Relaxed structures from a DFT study of the B20 CoSi(001) / about 10 Å of melt-quenched TaN / B20 CoSi(001) junction

They can include metastable forms and reference structures, such as a clean host or a free molecule. Learned potentials proposed many of the starting structures, and made any amorphous part.

The stack (Co80N32Si80Ta32, net moment 2.7 μB), relaxed in r2SCAN under constraints:
224
Lattice="8.7648 0 0 0 8.7648 0 0 0 45" pbc="T T F"
Si 0.047 0.868 6.547
Si 4.429 0.868 6.547
Co 0.915 3.106 6.5
Co 5.297 3.106 6.5
Si 0.047 5.25 6.547
Si 4.429 5.25 6.547
Co 0.915 7.488 6.5
Co 5.297 7.488 6.5
Co 2.191 0.915 7.415
Co 6.574 0.915 7.415
Si 3.059 3.059 7.368
Si 7.441 3.059 7.368
Co 2.191 5.297 7.415
Co 6.574 5.297 7.415
Si 3.059 7.441 7.368
Si 7.441 7.441 7.368
Co 0 0 8.691
Co 4.382 0 8.691
Si 0.868 2.238 8.738
Si 5.25 2.238 8.738
Co 0 4.382 8.691
Co 4.382 4.382 8.691
Si 0.868 6.621 8.738
Si 5.25 6.621 8.738
Si 2.238 0.047 9.559
Si 6.621 0.047 9.559
Co 3.106 2.191 9.606
Co 7.488 2.191 9.606
Si 2.238 4.429 9.559
Si 6.621 4.429 9.559
Co 3.106 6.574 9.606
Co 7.488 6.574 9.606
Si 0.05 0.87 10.936
Si 4.433 0.868 10.938
Co 0.909 3.113 10.888
Co 5.301 3.116 10.889
Co 0.92 7.486 10.892
Co 5.306 7.484 10.895
Si 0.049 5.257 10.96
Si 4.432 5.261 10.951
Si 3.048 3.078 11.742
Co 2.183 0.912 11.791
Co 6.579 0.925 11.815
Si 7.45 3.062 11.771
Co 2.184 5.326 11.826
Co 6.573 5.294 11.823
Si 3.046 7.44 11.767
Si 7.443 7.427 11.765
Co 0.005 8.744 13.038
Co 4.378 8.73 13.048
Si 0.849 2.21 13.149
Si 5.275 2.271 13.114
Co 4.375 4.393 13.086
Co 8.741 4.372 13.105
Si 0.89 6.634 13.238
Si 5.258 6.605 13.17
Co 3.097 2.268 13.924
Si 6.681 0.042 13.955
Si 2.207 0.067 13.968
Co 7.518 2.164 14.043
Si 2.234 4.441 13.954
Si 6.641 4.448 14.007
Co 7.516 6.598 14.024
Co 3.112 6.591 14.084
Si 4.445 0.907 15.109
Co 5.279 3.132 15.244
Co 0.875 3.134 15.252
Co 5.312 7.53 15.27
Si 8.762 5.24 15.478
Si 4.421 5.284 15.538
Co 0.954 7.569 15.482
Si 0.047 1.037 16.038
Co 2.326 1.055 16.043
Co 6.502 0.907 16.134
Si 3.143 3.141 16.188
Co 2.135 5.268 16.157
Co 6.614 5.328 16.173
Si 7.474 7.583 16.176
Si 7.306 3.107 16.308
Si 3.199 7.516 16.291
Ta 4.439 0.999 17.645
Ta 0.768 3.39 17.809
Ta 5.509 6.978 17.943
Ta 8.702 6.237 18.031
Ta 1.538 0.063 18.136
Ta 3.011 5.608 18.322
Ta 7.601 1.177 18.479
N 4.917 4.95 18.752
Ta 6.905 4.317 18.973
N 5.724 1.999 19.079
N 1.752 7 19.163
N 2.197 3.778 19.27
N 3.087 0.973 19.509
N 8.259 2.845 19.656
Ta 4.135 3.145 19.773
N 0.473 0.454 19.869
N 5.949 7.203 19.982
N 8.086 5.729 20.05
Ta 5.006 0.182 20.161
Ta 1.406 2.258 20.487
Ta 1.405 5.353 20.516
Ta 7.766 7.949 20.633
Ta 4.791 5.795 20.817
Ta 2.216 8.135 20.92
N 5.682 3.983 20.957
Ta 6.809 2.178 21.214
N 3.284 2.867 21.653
N 0.617 7.097 21.724
N 2.893 5.96 21.766
N 0.846 3.879 21.88
N 4.059 8.394 22.064
N 1.619 0.906 22.243
Ta 7.884 5.409 22.207
N 7.859 0.711 22.292
N 5.863 6.183 22.72
N 7.375 3.526 22.764
Ta 6.089 8.482 22.869
Ta 3.465 1.382 23.121
N 5.488 1.769 23.052
Ta 5.43 3.981 23.205
Ta 2.46 4.168 23.163
Ta 0.198 2.328 23.341
Ta 3.801 6.514 23.53
Ta 0.339 8.141 23.459
N 8.519 6.067 23.901
N 3.862 3.252 24.446
N 2.151 7.441 24.406
N 7.204 8.227 24.502
N 0.911 3.761 24.736
N 0.904 0.943 24.773
N 7.485 2.033 25.069
N 3.735 0.908 25.153
N 6.239 4.303 25.156
Ta 5.502 2.127 25.316
Ta 1.263 5.864 25.405
Ta 6.945 6.309 25.36
N 4.913 6.868 25.58
Ta 2.229 2.295 25.753
Ta 4.277 4.89 25.861
Ta 8.079 3.607 26.121
Ta 3.306 7.996 26.13
Ta 8.269 0.416 26.163
N 8.617 7.166 26.236
N 2.452 4.446 26.488
Si 6.001 0.514 27.702
Co 5.181 6.946 27.68
Co 5.141 2.698 27.818
Co 0.82 7.016 27.822
Si 1.696 0.503 27.896
Si 6.083 4.815 27.924
Co 0.682 2.533 27.962
Si 1.62 4.696 27.964
Si 7.321 2.617 28.627
Si 3.04 6.985 28.645
Si 7.363 7.061 28.61
Co 3.931 0.354 28.703
Si 3.012 2.608 28.653
Co 8.262 4.775 28.744
Co 8.25 0.375 28.803
Co 3.886 4.771 28.859
Co 6.049 1.335 30.003
Co 1.682 5.713 29.999
Co 6.09 5.753 30.029
Si 5.215 7.864 30.047
Co 1.694 1.323 30.059
Si 0.781 3.447 30.115
Si 5.211 3.484 30.094
Si 0.837 7.861 30.076
Si 3.839 1.279 30.874
Si 8.196 1.295 30.906
Si 3.834 5.688 30.912
Si 8.21 5.68 30.895
Co 2.975 7.903 30.937
Co 7.327 7.917 30.949
Co 2.935 3.54 30.96
Co 7.329 3.527 30.953
Co 0.773 2.602 32.247
Co 5.149 2.603 32.225
Co 0.779 6.986 32.224
Co 5.164 6.998 32.227
Si 1.643 0.455 32.278
Si 6.017 0.466 32.272
Si 1.634 4.848 32.284
Si 6.021 4.851 32.276
Co 3.877 0.419 33.141
Co 8.257 0.421 33.142
Si 3.015 2.654 33.092
Si 7.39 2.658 33.093
Co 3.879 4.806 33.14
Co 8.254 4.805 33.142
Si 3.015 7.041 33.085
Si 7.397 7.041 33.087
Co 1.687 1.337 34.429
Co 6.069 1.337 34.429
Co 1.687 5.719 34.429
Co 6.069 5.719 34.429
Si 0.819 3.481 34.476
Si 5.202 3.481 34.476
Si 0.819 7.863 34.476
Si 5.202 7.863 34.476
Si 3.831 1.29 35.297
Si 8.213 1.29 35.297
Co 2.963 3.528 35.344
Co 7.346 3.528 35.344
Si 3.831 5.672 35.297
Si 8.213 5.672 35.297
Co 2.963 7.91 35.344
Co 7.346 7.91 35.344
Co 0.772 2.613 36.621
Co 5.155 2.613 36.621
Co 0.772 6.996 36.621
Co 5.155 6.996 36.621
Si 1.64 0.469 36.668
Si 6.022 0.469 36.668
Si 1.64 4.852 36.668
Si 6.022 4.852 36.668
Co 3.878 0.422 37.535
Co 8.261 0.422 37.535
Si 3.011 2.66 37.488
Si 7.393 2.66 37.488
Co 3.878 4.804 37.535
Co 8.261 4.804 37.535
Si 3.011 7.043 37.488
Si 7.393 7.043 37.488

The stack (Co80N32Si80Ta32, net moment 2.2 μB), relaxed in r2SCAN under constraints:
224
Lattice="8.7648 0 0 0 8.7648 0 0 0 45" pbc="T T F"
Si 0.047 0.868 6.547
Si 4.429 0.868 6.547
Co 0.915 3.106 6.5
Co 5.297 3.106 6.5
Si 0.047 5.25 6.547
Si 4.429 5.25 6.547
Co 0.915 7.488 6.5
Co 5.297 7.488 6.5
Co 2.191 0.915 7.415
Co 6.574 0.915 7.415
Si 3.059 3.059 7.368
Si 7.441 3.059 7.368
Co 2.191 5.297 7.415
Co 6.574 5.297 7.415
Si 3.059 7.441 7.368
Si 7.441 7.441 7.368
Co 0 0 8.691
Co 4.382 0 8.691
Si 0.868 2.238 8.738
Si 5.25 2.238 8.738
Co 0 4.382 8.691
Co 4.382 4.382 8.691
Si 0.868 6.621 8.738
Si 5.25 6.621 8.738
Si 2.238 0.047 9.559
Si 6.621 0.047 9.559
Co 3.106 2.191 9.606
Co 7.488 2.191 9.606
Si 2.238 4.429 9.559
Si 6.621 4.429 9.559
Co 3.106 6.574 9.606
Co 7.488 6.574 9.606
Si 4.431 0.87 10.948
Co 0.914 3.104 10.897
Co 5.298 3.102 10.892
Si 0.049 5.255 10.944
Si 4.434 5.254 10.938
Co 0.907 7.495 10.895
Co 5.295 7.492 10.894
Si 0.049 0.87 10.953
Co 2.199 0.924 11.823
Co 6.572 0.914 11.808
Si 3.06 3.059 11.758
Si 7.437 3.064 11.754
Co 2.183 5.304 11.802
Co 6.579 5.309 11.802
Si 7.442 7.446 11.768
Si 3.05 7.451 11.753
Si 0.872 2.238 13.142
Si 5.25 2.224 13.15
Co 4.385 4.372 13.058
Co 8.743 4.384 13.082
Si 5.254 6.625 13.125
Co 4.348 8.764 13.098
Co 8.763 8.763 13.099
Si 0.856 6.616 13.155
Si 6.624 0.05 13.949
Si 2.245 4.428 13.927
Si 2.226 0.071 14.003
Co 7.497 2.214 13.991
Si 6.62 4.456 13.956
Co 3.103 6.59 13.97
Co 3.109 2.187 14.053
Co 7.487 6.559 14.056
Co 0.911 3.168 15.239
Co 5.297 7.531 15.236
Co 5.369 3.13 15.256
Si 4.423 5.239 15.283
Co 0.909 7.495 15.313
Si 0.032 0.878 15.357
Si 4.404 0.937 15.466
Si 8.746 5.247 15.494
Co 6.571 0.931 16.11
Co 2.224 5.263 16.094
Si 3.08 7.463 16.081
Si 7.518 3.116 16.198
Si 7.492 7.478 16.229
Co 2.176 1.015 16.281
Si 3.274 3.186 16.276
Co 6.473 5.342 16.266
N 1.238 1.555 17.919
Ta 1.152 3.561 17.884
Ta 1.031 6.702 17.881
Ta 4.765 8.483 17.883
N 7.779 2.933 18.007
Ta 5.572 2.785 18.113
N 5.834 4.898 18.058
Ta 3.945 5.724 18.117
Ta 7.936 0.786 18.223
Ta 7.057 6.341 18.714
N 0.199 5.187 18.924
N 3.015 7.456 18.936
N 6.442 8.195 19.011
Ta 2.197 0.505 19.191
N 4.234 1.285 19.189
N 0.369 8.073 19.198
Ta 7.829 3.751 20.003
N 5.812 3.111 20.089
N 3.751 5.336 20.077
N 8.142 1.457 20.299
Ta 6.1 0.973 20.359
Ta 2.075 4.427 20.747
N 6.944 5.576 20.776
Ta 3.369 7.027 21.118
Ta 0.174 8.098 21.223
N 4.804 8.347 21.191
N 2.045 0.356 21.33
Ta 3.616 1.774 21.275
N 1.374 6.312 21.632
Ta 0.641 2.196 21.725
Ta 5.619 4.159 21.897
Ta 6.227 7.186 21.985
N 3.612 3.607 22.09
N 7.604 3.456 22.196
N 5.466 1.823 22.329
Ta 8.462 5.377 22.46
N 4.567 6.015 22.651
N 1.252 4.004 22.84
N 8.623 0.523 22.877
Ta 2.643 5.41 23.377
Ta 2.101 0.335 23.461
Ta 7.092 1.817 23.478
Ta 4.137 2.388 23.945
N 6.359 7.894 23.855
N 5.594 3.9 24.025
N 1.772 7.092 24.409
Ta 8.479 7.831 24.436
N 8.058 5.687 24.505
Ta 5.922 5.851 24.475
Ta 1.182 2.858 24.58
N 3.705 0.567 24.921
N 7.976 2.895 25.085
N 2.873 3.907 25.059
N 1.075 0.723 25.236
Ta 5.56 8.736 25.547
Ta 6.04 2.921 25.95
N 4.473 6.962 25.916
Ta 2.58 7.911 26.112
Ta 8.194 4.68 26.279
Ta 3.929 5.021 26.427
N 6.137 5.052 26.373
N 7.678 7.976 26.353
Ta 8.259 1.225 26.481
Ta 3.15 2.049 26.492
Si 1.566 5.477 27.878
Co 4.87 7.53 27.874
Si 5.752 1.076 27.981
Co 0.766 3.169 27.972
Co 0.626 7.601 28
Si 7.134 7.665 28.078
Si 1.545 0.948 28.209
Co 4.885 3.175 28.226
Si 5.958 5.303 28.173
Si 7.244 3.112 28.553
Si 2.801 3.297 28.912
Co 8.13 5.305 28.881
Si 2.834 7.583 28.887
Co 8.018 0.893 29.003
Co 3.715 0.958 29.038
Co 3.748 5.389 29.008
Co 5.936 1.938 30.226
Si 0.645 4.043 30.24
Co 1.483 6.288 30.181
Co 5.929 6.332 30.21
Si 5.097 8.422 30.214
Co 1.499 1.907 30.268
Si 5.029 4.073 30.338
Si 0.591 8.403 30.295
Si 8.036 6.276 31.034
Si 3.653 1.875 31.11
Si 8.034 1.874 31.099
Si 3.643 6.277 31.104
Co 2.758 8.483 31.146
Co 2.772 4.135 31.172
Co 7.164 4.118 31.177
Co 7.14 8.502 31.216
Co 0.592 3.197 32.433
Co 4.988 3.185 32.433
Co 0.597 7.562 32.445
Co 4.981 7.572 32.417
Si 1.459 1.042 32.485
Si 5.843 1.049 32.493
Si 1.451 5.435 32.467
Si 5.86 5.449 32.476
Co 3.699 1.004 33.348
Si 2.834 3.245 33.298
Si 7.227 3.24 33.302
Co 3.711 5.39 33.346
Co 8.091 5.384 33.343
Si 2.838 7.624 33.291
Si 7.226 7.617 33.305
Co 8.093 1.005 33.36
Co 1.513 1.92 34.638
Co 5.895 1.92 34.638
Co 1.513 6.303 34.638
Co 5.895 6.303 34.638
Si 0.645 4.064 34.685
Si 5.028 4.064 34.685
Si 0.645 8.447 34.685
Si 5.028 8.447 34.685
Si 3.657 1.873 35.506
Si 8.039 1.873 35.506
Si 3.657 6.256 35.506
Si 8.039 6.256 35.506
Co 2.79 4.111 35.553
Co 7.172 4.111 35.553
Co 2.79 8.494 35.553
Co 7.172 8.494 35.553
Co 0.598 3.197 36.829
Co 4.981 3.197 36.829
Co 0.598 7.579 36.829
Co 4.981 7.579 36.829
Si 1.466 1.053 36.876
Si 5.848 1.053 36.876
Si 1.466 5.435 36.876
Si 5.848 5.435 36.876
Co 3.704 1.006 37.744
Co 8.087 1.006 37.744
Si 2.837 3.244 37.697
Si 7.219 3.244 37.697
Co 3.704 5.388 37.744
Co 8.087 5.388 37.744
Si 2.837 7.626 37.697
Si 7.219 7.626 37.697

One of the parted halves (Co48N32Si48Ta32), relaxed in r2SCAN with the first 32 atoms held:
160
Lattice="8.7648 0 0 0 8.7648 0 0 0 45" pbc="T T F"
Si 0.047 0.868 6.547
Si 4.429 0.868 6.547
Co 0.915 3.106 6.5
Co 5.297 3.106 6.5
Si 0.047 5.25 6.547
Si 4.429 5.25 6.547
Co 0.915 7.488 6.5
Co 5.297 7.488 6.5
Co 2.191 0.915 7.415
Co 6.574 0.915 7.415
Si 3.059 3.059 7.368
Si 7.441 3.059 7.368
Co 2.191 5.297 7.415
Co 6.574 5.297 7.415
Si 3.059 7.441 7.368
Si 7.441 7.441 7.368
Co 0 0 8.691
Co 4.382 0 8.691
Si 0.868 2.238 8.738
Si 5.25 2.238 8.738
Co 0 4.382 8.691
Co 4.382 4.382 8.691
Si 0.868 6.621 8.738
Si 5.25 6.621 8.738
Si 2.238 0.047 9.559
Si 6.621 0.047 9.559
Co 3.106 2.191 9.606
Co 7.488 2.191 9.606
Si 2.238 4.429 9.559
Si 6.621 4.429 9.559
Co 3.106 6.574 9.606
Co 7.488 6.574 9.606
Si 0.053 0.868 10.936
Si 4.427 0.863 10.929
Co 0.917 3.101 10.897
Co 5.293 3.1 10.891
Si 0.051 5.241 10.934
Si 4.425 5.247 10.926
Co 0.913 7.483 10.89
Co 5.29 7.485 10.892
Si 7.448 3.056 11.745
Si 3.052 7.444 11.749
Si 7.445 7.444 11.745
Co 2.194 0.922 11.796
Co 6.574 0.906 11.784
Si 3.052 3.053 11.76
Co 2.19 5.284 11.803
Co 6.573 5.298 11.782
Co 0.001 0.006 13.074
Co 4.367 0.012 13.081
Si 5.239 2.227 13.107
Co 0.015 4.372 13.09
Co 4.369 4.377 13.066
Si 0.868 6.62 13.115
Si 5.245 6.625 13.118
Si 0.898 2.238 13.177
Si 6.621 0.039 13.927
Co 7.508 2.159 13.95
Si 6.619 4.434 13.897
Si 2.238 0.092 13.961
Si 2.242 4.413 13.997
Co 3.083 6.573 13.961
Co 7.481 6.565 13.979
Co 3.098 2.203 14.051
Co 5.33 3.12 15.216
Si 4.412 5.209 15.249
Co 0.951 7.534 15.231
Si 4.437 0.922 15.317
Si 0.09 5.291 15.317
Co 5.314 7.495 15.255
Si 0.121 0.879 15.443
Co 0.99 3.104 15.381
Si 7.55 3.136 15.939
Si 3.11 7.513 16.04
Co 6.618 0.954 16.096
Co 6.585 5.324 16.127
Si 7.553 7.497 16.094
Co 2.227 5.355 16.224
Co 2.247 0.928 16.467
Si 3.295 3.068 16.52
Ta 4.61 0.05 17.783
Ta 4.342 5.799 17.81
Ta 5.883 3.074 17.911
N 6.416 0.959 18.024
Ta 8.4 1.636 18.005
Ta 8.442 4.68 17.965
N 6.3 5.167 18.025
N 1.718 5.494 18.058
Ta 1.601 7.494 18.238
Ta 7.019 7.026 18.706
N 8.676 8.437 18.729
Ta 2.566 1.834 19.134
N 0.759 3.15 19.051
N 4.124 0.601 19.672
N 3.955 5.41 19.766
N 5.882 2.975 19.988
Ta 1.846 4.873 19.967
N 8.145 5.477 19.957
N 3.121 3.315 20.344
N 2.012 7.143 20.251
Ta 4.376 7.321 20.337
Ta 7.902 3.202 20.511
N 6.5 8.023 20.561
Ta 8.589 0.201 20.671
N 1.667 1.114 20.904
Ta 5.632 1.162 20.972
Ta 4.816 4.27 21.212
N 0.836 3.956 21.647
Ta 7.178 6.302 21.674
N 7.604 1.619 21.867
Ta 2.343 2.693 22.148
Ta 2.149 8.04 22.105
N 4.242 8.329 22.098
N 4.631 2.375 22.306
N 6.727 4.357 22.313
N 0.01 7.771 22.359
N 3.677 4.584 22.899
Ta 7.355 0.323 23.423
N 2.296 0.967 23.406
Ta 4.431 6.589 23.352
Ta 8.573 4.04 23.466
N 6.452 7.246 23.529
Ta 4.366 0.849 23.606
N 2.371 6.77 23.862
Ta 0.396 6.619 24.029
Ta 5.375 3.624 24.081
N 5.972 1.561 24.644
Ta 2.532 4.526 24.64
N 8.633 0.767 24.952
Ta 1.73 1.743 25.11
N 7.073 4.04 25.134
N 4.435 8.06 25.089
N 4.587 5.359 25.193
N 3.682 2.79 25.277
N 0.734 3.421 25.3
N 7.959 6.7 25.744
Ta 5.963 6.865 25.865
Ta 7.377 2.151 25.975
Ta 2.859 6.935 26.058
N 2.302 0.251 26.417
Ta 4.369 0.991 26.449
Ta 8.593 4.854 26.401
Ta 0.29 8.206 26.519
Ta 4.411 4.045 26.918
Si 6.472 0.06 27.834
Si 2.125 5.143 28.006
Co 5.996 2.377 28.104
Co 5.518 6.719 28.163
Si 2.115 0.592 28.294
Co 1.723 2.946 28.33
Co 8.512 0.762 28.456
Si 8.192 2.961 28.492
Co 1.214 7.195 28.488
Si 6.458 4.715 28.62
Co 4.401 0.211 28.733
Co 8.73 5.043 28.787
Si 3.771 2.319 28.946
Si 3.428 6.971 28.927
Si 7.738 7.038 28.921
Co 4.122 4.597 29.122

One of the parted halves (Co48N32Si48Ta32, net moment 2.5 μB), relaxed in r2SCAN with the first 32 atoms held:
160
Lattice="8.7648 0 0 0 8.7648 0 0 0 45" pbc="T T F"
Si 0.047 0.868 6.547
Si 4.429 0.868 6.547
Co 0.915 3.106 6.5
Co 5.297 3.106 6.5
Si 0.047 5.25 6.547
Si 4.429 5.25 6.547
Co 0.915 7.488 6.5
Co 5.297 7.488 6.5
Co 2.191 0.915 7.415
Co 6.574 0.915 7.415
Si 3.059 3.059 7.368
Si 7.441 3.059 7.368
Co 2.191 5.297 7.415
Co 6.574 5.297 7.415
Si 3.059 7.441 7.368
Si 7.441 7.441 7.368
Co 0 0 8.691
Co 4.382 0 8.691
Si 0.868 2.238 8.738
Si 5.25 2.238 8.738
Co 0 4.382 8.691
Co 4.382 4.382 8.691
Si 0.868 6.621 8.738
Si 5.25 6.621 8.738
Si 2.238 0.047 9.559
Si 6.621 0.047 9.559
Co 3.106 2.191 9.606
Co 7.488 2.191 9.606
Si 2.238 4.429 9.559
Si 6.621 4.429 9.559
Co 3.106 6.574 9.606
Co 7.488 6.574 9.606
Si 4.429 0.87 10.943
Co 0.917 3.108 10.901
Co 5.294 3.107 10.892
Si 4.426 5.254 10.941
Co 0.913 7.49 10.892
Co 5.29 7.491 10.894
Si 0.054 0.876 10.951
Si 0.052 5.249 10.95
Co 2.196 0.928 11.806
Co 6.574 0.912 11.792
Si 3.052 3.059 11.767
Si 7.449 3.061 11.757
Co 2.192 5.29 11.812
Co 6.572 5.304 11.793
Si 3.054 7.448 11.76
Si 7.444 7.45 11.753
Co 0.002 0.007 13.08
Co 4.37 0.014 13.093
Si 5.242 2.229 13.118
Co 0.017 4.377 13.101
Co 4.366 4.375 13.075
Si 0.871 6.623 13.128
Si 5.246 6.628 13.129
Si 0.899 2.241 13.192
Si 6.624 0.043 13.941
Si 6.62 4.435 13.909
Si 2.241 0.09 13.966
Co 7.509 2.163 13.959
Si 2.24 4.415 14.01
Co 3.087 6.576 13.973
Co 7.484 6.568 13.994
Co 3.1 2.204 14.065
Co 5.327 3.121 15.226
Co 0.954 7.543 15.241
Si 4.44 0.921 15.335
Si 4.41 5.208 15.262
Si 0.09 5.292 15.336
Co 5.327 7.487 15.274
Si 0.114 0.882 15.448
Co 0.996 3.101 15.401
Si 7.548 3.134 15.954
Co 6.621 0.958 16.108
Co 6.578 5.318 16.136
Si 3.105 7.512 16.061
Si 7.562 7.499 16.123
Co 2.229 5.355 16.237
Co 2.241 0.949 16.5
Si 3.3 3.094 16.536
Ta 4.606 0.047 17.791
Ta 4.347 5.794 17.83
Ta 5.878 3.068 17.927
N 6.417 0.96 18.036
Ta 8.404 1.627 18.018
Ta 8.44 4.672 17.981
N 6.301 5.162 18.047
N 1.717 5.488 18.077
Ta 1.608 7.484 18.27
Ta 7.025 7.023 18.722
N 8.683 8.44 18.756
Ta 2.591 1.836 19.127
N 0.758 3.14 19.066
N 4.129 0.598 19.691
N 3.959 5.408 19.783
N 5.883 2.968 20.007
Ta 1.846 4.862 19.983
N 8.147 5.47 19.975
N 2.015 7.129 20.274
N 3.128 3.309 20.359
Ta 4.38 7.321 20.355
Ta 7.903 3.194 20.525
N 6.501 8.021 20.576
Ta 8.588 0.199 20.696
N 1.665 1.108 20.909
Ta 5.63 1.16 20.993
Ta 4.818 4.269 21.23
N 0.836 3.944 21.661
Ta 7.181 6.296 21.692
N 7.604 1.617 21.889
Ta 2.34 2.673 22.148
Ta 2.151 8.032 22.125
N 4.246 8.327 22.119
N 4.629 2.373 22.328
N 6.727 4.355 22.331
N 0.01 7.764 22.375
N 3.686 4.589 22.913
Ta 7.351 0.313 23.44
N 2.293 0.958 23.42
Ta 4.435 6.591 23.375
Ta 8.571 4.032 23.482
N 6.457 7.237 23.548
Ta 4.364 0.849 23.631
N 2.373 6.762 23.883
Ta 5.377 3.623 24.105
Ta 0.395 6.618 24.05
Ta 2.519 4.522 24.633
N 5.976 1.552 24.67
N 8.647 0.742 24.948
Ta 1.737 1.718 25.136
N 7.085 4.021 25.145
N 4.444 8.054 25.114
N 4.589 5.354 25.217
N 3.687 2.784 25.262
N 0.738 3.396 25.317
N 7.962 6.699 25.767
Ta 5.962 6.862 25.899
Ta 7.405 2.128 25.989
Ta 2.869 6.922 26.082
Ta 8.602 4.85 26.41
N 2.313 0.253 26.461
Ta 4.379 1.005 26.469
Ta 0.292 8.204 26.554
Ta 4.325 4.057 26.924
Si 6.48 0.107 27.858
Si 2.132 5.161 28.029
Co 5.945 2.421 28.13
Co 5.49 6.78 28.192
Si 2.134 0.568 28.338
Co 1.665 2.934 28.336
Co 8.528 0.798 28.501
Si 8.117 2.989 28.509
Si 6.443 4.775 28.523
Co 1.204 7.189 28.522
Co 4.414 0.268 28.779
Co 8.717 5.06 28.782
Si 7.719 7.057 28.945
Si 3.755 2.352 28.968
Si 3.415 7.054 28.986
Co 4.128 4.654 29.227

One of the parted halves (Co40N32Si40Ta32), relaxed in r2SCAN with the first 32 atoms held:
144
Lattice="8.7648 0 0 0 8.7648 0 0 0 45" pbc="T T F"
Si 0.047 0.868 6.547
Si 4.429 0.868 6.547
Co 0.915 3.106 6.5
Co 5.297 3.106 6.5
Si 0.047 5.25 6.547
Si 4.429 5.25 6.547
Co 0.915 7.488 6.5
Co 5.297 7.488 6.5
Co 2.191 0.915 7.415
Co 6.574 0.915 7.415
Si 3.059 3.059 7.368
Si 7.441 3.059 7.368
Co 2.191 5.297 7.415
Co 6.574 5.297 7.415
Si 3.059 7.441 7.368
Si 7.441 7.441 7.368
Co 0 0 8.691
Co 4.382 0 8.691
Si 0.868 2.238 8.738
Si 5.25 2.238 8.738
Co 0 4.382 8.691
Co 4.382 4.382 8.691
Si 0.868 6.621 8.738
Si 5.25 6.621 8.738
Si 2.238 0.047 9.559
Si 6.621 0.047 9.559
Co 3.106 2.191 9.606
Co 7.488 2.191 9.606
Si 2.238 4.429 9.559
Si 6.621 4.429 9.559
Co 3.106 6.574 9.606
Co 7.488 6.574 9.606
Si 0.048 0.859 10.926
Si 4.431 0.863 10.922
Co 0.909 3.105 10.885
Co 5.301 3.109 10.884
Si 0.049 5.251 10.946
Si 4.432 5.253 10.937
Co 0.919 7.476 10.886
Co 5.302 7.477 10.891
Si 3.049 3.07 11.733
Co 2.183 0.907 11.779
Co 6.575 0.916 11.789
Si 7.445 3.056 11.761
Co 2.184 5.316 11.809
Co 6.576 5.293 11.808
Si 3.045 7.434 11.76
Si 7.443 7.429 11.753
Co 0.001 8.739 13.037
Co 4.379 8.739 13.034
Si 0.837 2.201 13.133
Si 5.277 2.268 13.105
Co 4.377 4.389 13.071
Co 8.74 4.372 13.086
Si 0.887 6.628 13.222
Si 5.249 6.6 13.155
Si 6.67 0.043 13.929
Si 2.205 0.051 13.949
Co 3.085 2.251 13.91
Si 2.235 4.434 13.931
Co 7.504 2.164 14.032
Si 6.637 4.443 13.988
Co 7.51 6.601 14.01
Co 3.109 6.578 14.056
Si 4.442 0.908 15.096
Co 0.873 3.125 15.231
Co 5.289 3.125 15.243
Co 5.311 7.527 15.264
Si 0.001 5.24 15.445
Co 0.927 7.571 15.447
Si 4.423 5.275 15.508
Si 0.049 1.005 15.977
Co 2.318 1.032 16.042
Co 6.501 0.906 16.114
Si 3.146 3.12 16.149
Co 2.129 5.237 16.143
Co 6.629 5.33 16.16
Si 7.476 7.584 16.166
Si 7.344 3.115 16.268
Si 3.174 7.496 16.252
Ta 4.413 0.93 17.633
Ta 0.821 3.303 17.785
Ta 5.502 6.948 17.915
Ta 8.717 6.214 18.017
Ta 1.545 0.02 18.146
Ta 3.026 5.575 18.263
Ta 7.58 1.12 18.433
N 4.935 4.913 18.698
Ta 6.951 4.255 18.915
N 5.729 1.951 18.975
N 1.791 6.953 19.163
N 2.238 3.742 19.287
N 3.118 0.942 19.536
N 8.283 2.79 19.612
Ta 4.206 3.118 19.708
N 0.388 0.398 19.815
N 5.973 7.214 19.96
N 8.053 5.669 20.051
Ta 5.062 0.179 20.184
Ta 1.342 2.181 20.423
Ta 1.337 5.302 20.44
Ta 7.798 7.847 20.603
Ta 4.854 5.744 20.715
N 5.826 3.902 20.814
Ta 2.352 7.998 20.983
Ta 6.936 2.114 21.28
N 2.989 5.976 21.601
N 0.636 6.979 21.705
N 3.582 3.146 21.764
N 0.957 3.828 21.87
N 1.714 0.904 22.096
N 4.177 8.386 22.084
N 7.928 0.636 22.386
Ta 7.956 5.419 22.413
N 5.947 6.118 22.535
Ta 3.597 1.489 22.876
N 7.448 3.57 22.859
Ta 5.367 3.956 22.93
N 5.655 1.762 23.066
Ta 6.117 8.484 23.117
Ta 2.472 4.256 23.193
Ta 0.397 2.251 23.309
Ta 0.358 8.103 23.332
Ta 3.969 6.569 23.421
N 0 6.002 24.094
N 4.037 3.329 24.429
N 1.369 0.646 24.726
N 1.236 3.67 24.852
N 7.331 8.071 24.85
N 7.781 1.912 24.962
Ta 5.766 2.3 25.122
N 3.35 7.079 25.327
Ta 2.706 2.054 25.378
Ta 1.72 5.814 25.619
Ta 4.937 8.16 25.714
Ta 4.636 5.112 25.914
Ta 7.562 6.199 25.863
Ta 8.711 0.22 26.011
Ta 8.477 3.307 26.08
N 6.535 4.081 26.065
N 4.367 1.227 26.254
N 2.898 4.726 26.674
N 5.76 6.621 26.695
N 0.284 7.122 26.72
